Relaxed point defects in CuAlTe2 (Pna21)

Each is one defect in a periodic cell, named by the atoms that it adds and removes. Nearby atoms may have rearranged, and its site needn't be the most stable one. Unless it was free, the lattice is the bulk crystal's, which may come from another functional.

One interstitial H atom (Al12Cu12HTe24, charge +1), loosely relaxed in HSE06:
49
Lattice="-7.3412 0 7.0187 0 -8.5114 7.0187 7.3412 8.5114 7.0187" pbc="T T T"
Te 0.613 1.074 2.589
Al -0.588 -1.091 3.452
Te -0.596 -5.277 6.102
Te -0.574 -1.072 6.103
Te -4.249 1.041 6.092
Te 3.087 1.049 6.108
Te -0.579 3.259 6.068
Te 3.125 5.364 6.127
Cu 0.619 -3.209 7.012
Cu -2.996 -1.052 7.02
Al 0.616 1.097 6.973
Al 4.295 3.193 7.003
H 0.986 -2.254 8.247
Te -3.116 -5.346 9.611
Te -6.733 -3.23 9.593
Te -3.075 -1.027 9.605
Te 4.296 -1.002 9.606
Te 0.604 1.104 9.609
Te -3.071 3.139 9.603
Te 4.261 3.158 9.63
Te 0.615 5.287 9.595
Te 4.282 7.485 9.604
Te 0.621 -3.207 9.778
Cu -4.328 -7.468 10.525
Cu -0.731 -5.461 10.532
Al -4.272 -3.185 10.496
Al 3.246 -3.185 10.541
Cu -4.318 1.058 10.547
Cu 3.022 1.065 10.545
Cu -0.645 3.193 10.515
Cu 6.689 3.201 10.523
Al 3.091 5.324 10.489
Al -0.657 -0.958 10.577
Te -4.24 -3.15 13.132
Te 3.082 1.045 13.126
Te -0.585 3.253 13.102
Te 3.104 5.372 13.118
Te -0.559 7.428 13.12
Te -0.567 -1.074 13.177
Al -6.72 -7.437 13.996
Al -3.063 -5.317 13.987
Cu 0.691 -3.176 14.025
Cu -3.006 -1.047 14.043
Cu 4.368 -1.034 14.04
Al 0.614 1.116 14.018
Al 4.251 3.21 13.999
Cu 0.678 5.335 14.019
Te 0.59 1.114 16.643
Al -0.559 -1.067 17.508

One interstitial H atom (Al12Cu12HTe24, atomic moments summing to 0.7 μB), loosely relaxed in HSE06:
49
Lattice="-7.3412 0 7.0187 0 -8.5114 7.0187 7.3412 8.5114 7.0187" pbc="T T T"
Te 0.56 1.075 2.573
Al -0.617 -1.118 3.338
Te -0.824 -1.094 5.947
Te -4.289 1.044 6.088
Te 3.115 0.986 6.076
Te 3.108 5.31 6.12
Te -0.526 -5.134 6.174
Te -0.495 3.038 6.179
Cu -3.173 -1.097 7.038
Al 4.259 3.148 7.01
Al 0.71 0.687 7.103
Cu 0.911 -2.507 7.221
H 1.396 -1.044 7.709
Te -3.086 -5.377 9.633
Te -6.728 -3.278 9.601
Te -3.055 -1.054 9.616
Te 4.255 -1.045 9.615
Te -3.116 3.125 9.617
Te 4.239 3.118 9.643
Te 0.584 5.266 9.621
Te 4.228 7.447 9.56
Te 0.587 -3.259 9.689
Te 0.531 1.091 9.694
Cu -4.347 -7.489 10.514
Al -4.248 -3.21 10.492
Al 3.095 -3.217 10.514
Cu -4.362 1.009 10.504
Cu 2.966 1.017 10.549
Al 3.063 5.285 10.492
Cu -0.682 -5.4 10.619
Al -0.59 -1.09 10.579
Cu -0.707 3.199 10.551
Cu 6.655 3.182 10.608
Te -4.141 -3.177 13.115
Te 3.097 1.042 13.137
Te -0.61 3.205 13.134
Te 3.049 5.288 13.121
Te -0.563 7.434 13.134
Te -0.497 -1.145 13.196
Al -6.765 -7.378 13.981
Al -2.986 -5.368 14
Cu 0.676 -3.316 14.041
Cu -2.919 -1.053 14.049
Cu 4.333 -1.083 13.996
Al 0.621 1.07 14.036
Al 4.323 3.188 14.014
Cu 0.637 5.306 14.037
Te 0.553 1.098 16.67
Al -0.608 -1.089 17.521

One interstitial H atom (Al12Cu12HTe24, charge -1), relaxed in HSE06:
49
Lattice="-7.3412 0 7.0187 0 -8.5114 7.0187 7.3412 8.5114 7.0187" pbc="T T T"
Te 0.57 1.066 2.586
Al -0.585 -1.117 3.468
Te 3.047 1.13 6.031
Te -0.611 3.225 6.043
Te -0.602 -5.268 6.092
Te -0.558 -1.122 6.104
Te -4.282 1.057 6.08
Te 3.052 5.398 6.17
Cu -3.002 -1.046 6.991
Al 0.583 1.079 6.952
Al 4.269 3.25 6.992
Cu 0.666 -3.205 7.11
Te 4.168 -0.805 9.412
Te -3.084 -5.366 9.609
Te -6.747 -3.29 9.615
Te -3.032 -1.053 9.587
Te 0.558 1.017 9.571
Te -3.056 3.141 9.571
Te 4.273 3.204 9.63
Te 0.612 5.205 9.575
Te 0.848 -3.271 9.687
Te 4.268 7.523 9.653
Al -0.518 -1.218 10.436
Cu -4.439 -7.429 10.501
Cu -0.614 -5.281 10.457
Al -4.256 -3.201 10.459
Cu -4.332 1.046 10.455
Cu 6.734 3.047 10.515
Cu -0.624 3.092 10.493
Al 3.066 5.352 10.481
Al 3.678 -3.046 10.636
Cu 2.942 1.18 10.558
H -1.968 5.652 11.203
Te -4.272 -3.16 13.085
Te -0.581 -1.085 13.078
Te 3.031 1.056 13.137
Te -0.602 3.218 13.096
Te 3.082 5.359 13.116
Te -0.595 7.414 13.187
Cu -3.04 -1.004 13.862
Al -6.757 -7.43 13.992
Al -3.072 -5.302 13.976
Cu 0.607 -3.188 14.015
Al 4.258 3.197 13.998
Cu 0.65 5.302 14.041
Cu 4.325 -1.033 14.087
Al 0.556 1.066 14.09
Te 0.475 0.857 16.685
Al -0.962 -1.477 17.629
